Relaxed structures: P-31m PbSb2O6(10-12) on I-4 ZnGa2S4(100)

1 cell of PbSb2O6(10-12) on 1 of ZnGa2S4(100), with [1-210] along [010]; the film is strained by −0.7% and −2.9% in the plane and +2.2% along its normal. The learned potential PET-MAD placed the film on the substrate, for up to three pairs of terminations. DFT then relaxed up to 6 Å on each side of the interface, with the rest of the substrate held and the rest of the film rigid, and the same atoms of each slab alone.

The interface (14 Ga, 48 O, 8 Pb, 28 S, 16 Sb and 7 Zn atoms), relaxed in r2SCAN+rVV10:
121
Lattice="5.2788 0 0 0 10.3367 0 0 0 51.84" pbc="T T F"
S 1.373 1.212 6.684
S 3.924 3.956 6.797
Ga 2.604 2.518 7.924
Zn 0.304 0.399 8.407
Ga 4.95 4.748 8.52
S 3.95 6.545 9.437
S 3.9 1.396 9.544
S 1.371 3.785 9.529
S 1.383 8.983 9.48
Ga 0.016 7.769 10.837
Ga 2.666 10.332 10.828
Zn 2.616 5.214 10.863
S 1.312 1.339 12.101
S 4.01 3.832 12.14
S 1.33 6.544 12.236
S 3.907 8.981 12.174
Zn 0 0 13.479
Ga 2.639 2.584 13.479
Ga 0 5.168 13.479
S 3.942 6.524 14.739
S 1.26 3.813 14.816
S 1.38 8.981 14.781
S 3.976 1.356 14.859
Ga 2.639 0 16.118
Zn 2.639 5.168 16.118
Ga 0 7.753 16.118
S 1.302 1.356 17.378
S 4.019 3.813 17.421
S 1.337 6.524 17.498
S 3.899 8.981 17.455
Zn 0 0 18.758
Ga 2.639 2.584 18.758
Ga 0 5.168 18.758
S 3.948 6.538 20.016
S 1.362 8.939 20.048
S 3.975 1.335 20.129
S 1.27 3.835 20.094
Zn 2.622 5.227 21.418
Ga 0.005 7.725 21.428
Ga 2.643 10.276 21.356
S 1.349 1.382 22.534
S 3.992 3.849 22.664
S 3.894 8.958 22.76
S 1.32 6.541 22.858
Zn 5.072 0.334 23.749
Ga 2.617 2.61 24.024
Ga 0.033 5.046 24.057
S 3.791 1.235 25.297
O 4.26 6.053 25.254
S 1.368 3.844 25.408
O 5.172 8.775 26.472
Sb 4.971 6.887 26.777
O 2.616 10.025 27.418
Pb 4.421 2.922 27.481
O 1 5.957 27.683
O 0.004 0.83 28.088
O 3.747 7.439 28.184
Sb 4.291 9.412 28.18
O 2.441 2.148 28.85
Sb 1.702 0.29 29.036
O 0.618 8.983 29.27
O 0.151 3.609 29.744
Pb 1.816 6.816 29.796
O 3.322 9.816 29.88
O 2.818 4.587 30.282
Sb 1.802 2.908 30.588
O 1.15 1.045 30.783
O 5.09 6.07 31.2
Sb 4.449 4.204 31.373
O 3.43 2.528 31.653
O 2.797 7.522 32.095
Pb 4.444 0.332 32.159
O 0.812 3.478 32.223
O 0.175 8.472 32.672
Sb 4.439 6.79 32.949
O 3.799 4.921 33.111
O 2.45 9.94 33.572
Sb 1.81 8.071 33.734
O 0.795 6.391 34.011
O 0.158 1.048 34.459
Pb 1.805 4.195 34.523
O 3.452 7.341 34.587
O 2.814 1.998 35.036
Sb 1.8 0.316 35.313
O 1.16 8.784 35.475
O 5.09 3.466 35.936
Sb 4.449 1.598 36.098
O 3.435 10.254 36.375
O 2.797 4.911 36.823
Pb 4.444 8.057 36.888
O 0.812 0.867 36.952
O 0.175 5.861 37.4
Sb 4.439 4.179 37.677
O 3.799 2.31 37.84
O 2.45 7.329 38.3
Sb 1.81 5.46 38.462
O 0.795 3.78 38.739
O 0.158 8.774 39.187
Pb 1.805 1.584 39.252
O 3.452 4.73 39.316
O 2.827 9.733 39.756
Sb 1.816 8.046 40.025
O 1.167 6.195 40.203
O 5.066 0.867 40.782
Sb 4.449 9.342 40.839
O 3.439 7.662 41.122
Pb 4.443 5.392 41.63
O 2.756 2.256 41.669
O 0.868 8.672 41.679
O 0.149 3.228 42.297
Sb 4.395 1.557 42.553
O 3.763 9.965 42.632
O 2.448 4.724 42.943
Sb 1.795 2.839 43.35
O 0.775 1.113 43.581
O 0.004 6.446 43.576
Pb 1.814 9.171 43.801
O 3.39 2.057 44.174
Sb 1.491 5.659 44.373
O 1.146 3.839 44.982
O 2.463 7.044 45.114

The strained slab of P-31m PbSb2O6(10-12) alone (48 O, 8 Pb and 16 Sb atoms), relaxed in r2SCAN+rVV10:
72
Lattice="5.2788 0 0 0 10.3367 0 0 0 32" pbc="T T F"
O 3.793 5.166 6.672
O 5.066 8.386 6.751
Sb 4.755 6.573 7.374
O 2.852 10.163 7.563
Pb 4.416 3.062 7.907
O 0.188 0.768 8.139
O 0.993 5.825 8.14
Sb 4.443 9.391 8.387
O 3.805 7.502 8.811
O 2.464 2.265 9.078
Sb 1.842 0.338 9.17
O 0.815 9.004 9.432
O 0.102 3.579 10.031
Pb 1.801 6.842 10.094
O 3.484 9.986 10.059
O 2.808 4.569 10.58
O 1.175 1.035 10.938
Sb 1.792 2.895 10.868
O 5.071 6.039 11.507
Sb 4.426 4.189 11.682
O 3.412 2.507 11.951
O 2.792 7.508 12.388
Pb 4.439 0.318 12.453
O 0.807 3.465 12.517
O 0.169 8.458 12.965
Sb 4.433 6.776 13.242
O 3.793 4.907 13.405
O 2.445 9.926 13.866
Sb 1.804 8.058 14.027
O 0.789 6.377 14.305
O 0.152 1.034 14.752
Pb 1.799 4.181 14.817
O 3.446 7.327 14.881
O 2.809 1.984 15.329
Sb 1.794 0.302 15.606
O 1.154 8.77 15.769
O 5.084 3.452 16.23
Sb 4.443 1.584 16.392
O 3.429 10.24 16.669
O 2.792 4.897 17.116
O 0.807 0.854 17.245
Pb 4.439 8.044 17.181
O 0.169 5.847 17.694
Sb 4.433 4.165 17.971
O 3.793 2.296 18.133
O 2.445 7.315 18.594
Sb 1.804 5.447 18.756
O 0.789 3.766 19.033
Pb 1.799 1.57 19.545
O 0.152 8.76 19.481
O 3.446 4.716 19.609
O 2.821 9.719 20.05
Sb 1.81 8.032 20.319
O 1.161 6.181 20.497
O 5.06 0.853 21.075
Sb 4.443 9.329 21.132
O 3.433 7.648 21.416
Pb 4.438 5.378 21.924
O 2.75 2.242 21.962
O 0.862 8.658 21.973
O 0.144 3.215 22.591
Sb 4.39 1.543 22.847
O 3.757 9.952 22.926
O 2.442 4.711 23.236
Sb 1.79 2.825 23.644
O 0.769 1.099 23.875
O 5.277 6.432 23.869
Pb 1.808 9.157 24.094
O 3.385 2.043 24.467
Sb 1.485 5.645 24.666
O 1.141 3.826 25.275
O 2.457 7.03 25.408
